Relaxed surfaces of Th5Cs2LaO11N (Pm)

Miller indices refer to the conventional cell with roughly a = 6.8 Å, b = 3.9 Å, c = 13.2 Å, beta = 90.1°. A slab's termination, or an adsorbate's site, needn't be the most stable one. Unless it was free, the lattice is the bulk crystal's, which may come from another functional.

A (001) slab (2 Cs, 1 La, 1 N, 11 O and 5 Th atoms), relaxed in r2SCAN with the first 6 atoms held:
20
Lattice="3.883 0 0 0 6.7291 0 0 0 29.6698" pbc="T T F"
O 0 2.808 14.045
O 1.942 6.165 13.983
Th 0 5.046 14.815
Th 1.942 1.684 14.867
O 0 0.518 15.654
O 1.942 3.973 15.673
Cs 0 5.105 8.421
O 1.942 4.192 10.302
O 0 0.362 10.473
La 0 2.794 11.548
Th 1.942 6.185 11.594
O 1.942 1.68 12.322
O 0 5.051 12.401
N 1.942 1.726 17.318
O 0 4.988 17.34
Th 0 0.571 18.005
Th 1.942 3.901 18.09
O 1.942 6.184 19.146
O 0 2.734 19.321
Cs 1.942 1.531 21.128

A (011) slab (6 Cs, 3 La, 3 N, 33 O and 15 Th atoms), relaxed in r2SCAN with the first 26 atoms held:
60
Lattice="6.7291 0 0 0.0111 13.8335 0 0 0 28.1652" pbc="T T F"
O 4.101 9.059 11.917
O 5.031 2.369 11.983
Th 0.596 3.051 12.183
Th 6.175 10.176 12.244
O 2.838 4.209 12.521
O 1.644 10.897 12.454
O 6.176 12.472 12.915
Cs 5.04 6.368 13.153
Th 1.695 13.321 13.163
O 3.973 0.262 13.39
N 1.698 1.823 13.846
O 0.438 8.498 13.776
Th 3.89 2.528 14.053
La 2.828 9.655 14.114
O 5.109 10.412 14.335
O 6.129 3.644 14.379
O 2.819 11.987 14.796
Cs 1.681 5.835 15.02
Th 5.057 12.726 15.012
O 0.529 13.531 15.248
O 4.101 7.969 15.644
O 5.031 1.279 15.71
Th 0.596 1.961 15.91
Th 6.175 9.086 15.97
O 2.838 3.119 16.248
O 1.644 9.807 16.181
O 4.426 10.2 8.404
Cs 5.476 7.54 8.487
Th 6.238 11.364 8.689
O 1.663 12.176 8.682
O 6.191 13.613 9.169
Th 1.628 0.574 9.494
O 3.767 1.391 9.63
O 4.291 5.591 10.027
O 0.491 9.786 10.008
N 1.495 3.008 10.127
La 2.873 10.761 10.229
Th 3.673 3.592 10.378
O 5.128 11.596 10.639
Cs 2.009 7.107 10.941
O 2.772 13.12 11.035
Th 5.002 0.053 11.195
O 0.526 0.811 11.505
O 6.164 11.404 16.683
Cs 5.113 5.286 16.97
Th 1.699 12.174 16.96
O 0.796 7.373 17.156
O 3.979 12.97 17.154
N 1.647 0.646 17.53
La 2.82 8.643 17.673
Th 3.828 1.455 17.888
O 6.202 2.5 18.13
O 5.115 9.358 18.062
O 2.893 10.836 18.496
Th 5.045 11.629 18.649
O 0.469 12.453 19.044
Cs 1.454 4.684 19.119
O 5.024 0.174 19.399
Th 0.518 0.872 19.412
O 2.427 2.153 19.622

A (011) slab (10 Cs, 5 La, 5 N, 55 O and 25 Th atoms), relaxed in r2SCAN with the first 40 atoms held:
100
Lattice="6.7291 0 0 0.0111 13.8335 0 0 0 35.619" pbc="T T F"
La 2.828 9.655 14.114
O 5.109 10.412 14.335
O 6.129 3.644 14.379
O 2.819 11.987 14.796
Cs 1.681 5.835 15.02
Th 5.057 12.726 15.012
O 0.529 13.531 15.248
O 4.101 7.969 15.644
O 5.031 1.279 15.71
Th 0.596 1.961 15.91
Th 6.175 9.086 15.97
O 2.838 3.119 16.248
O 1.644 9.807 16.181
O 6.176 11.382 16.642
Cs 5.04 5.278 16.88
Th 1.695 12.231 16.89
O 3.984 13.005 17.117
O 0.438 7.408 17.503
N 1.698 0.733 17.573
Th 3.89 1.438 17.779
La 2.828 8.565 17.841
O 6.129 2.554 18.106
O 5.109 9.322 18.062
O 2.819 10.897 18.523
Cs 1.681 4.745 18.746
Th 5.057 11.636 18.739
O 0.529 12.441 18.975
O 5.031 0.189 19.437
O 4.101 6.879 19.371
Th 0.596 0.871 19.637
Th 6.175 7.996 19.697
O 1.644 8.717 19.908
O 2.838 2.029 19.975
O 6.176 10.292 20.369
Cs 5.04 4.188 20.606
Th 1.695 11.141 20.617
O 3.984 11.915 20.844
O 0.438 6.318 21.229
N 1.709 13.477 21.3
Th 3.89 0.348 21.506
Cs 5.365 7.565 8.381
O 4.424 10.231 8.391
Th 6.244 11.395 8.688
O 1.651 12.201 8.675
O 6.173 13.653 9.145
Th 1.601 0.617 9.493
O 3.749 1.433 9.614
O 4.13 5.673 9.98
O 0.489 9.802 10.007
N 1.46 2.99 10.136
La 2.889 10.799 10.214
Th 3.608 3.626 10.359
O 5.141 11.643 10.634
Cs 1.872 7.158 10.861
O 2.77 13.147 11.02
Th 4.983 0.106 11.168
O 0.5 0.789 11.522
O 5.016 2.517 11.924
O 4.117 9.158 11.905
Th 0.602 3.005 12.275
Th 6.181 10.205 12.251
O 1.669 10.941 12.433
O 2.744 4.149 12.562
Cs 5.034 6.457 12.823
O 6.169 12.499 12.924
Th 1.684 13.263 13.147
O 3.98 0.315 13.347
O 0.453 8.527 13.762
N 1.688 1.807 13.855
Th 3.893 2.541 14.065
La 2.833 7.488 21.539
O 5.113 8.211 21.827
O 6.098 1.47 21.868
O 2.818 9.807 22.253
Cs 1.745 3.628 22.463
Th 5.049 10.543 22.469
O 0.507 11.341 22.682
O 4.067 5.781 23.238
O 5.007 12.944 23.196
Th 0.573 13.621 23.318
Th 6.217 6.84 23.533
O 2.794 0.944 23.748
O 1.685 7.704 23.654
O 6.158 9.219 24.162
Th 1.69 10.008 24.428
Cs 5.093 3.051 24.452
O 0.779 5.211 24.585
O 3.968 10.801 24.604
N 1.625 12.317 24.97
La 2.859 6.505 25.161
Th 3.804 13.123 25.341
O 6.169 0.35 25.584
O 5.145 7.173 25.585
O 2.907 8.682 25.978
Th 5.048 9.486 26.123
O 0.467 10.299 26.512
Cs 1.456 2.517 26.556
O 5.014 11.838 26.855
Th 0.501 12.56 26.855
O 2.411 13.824 27.077
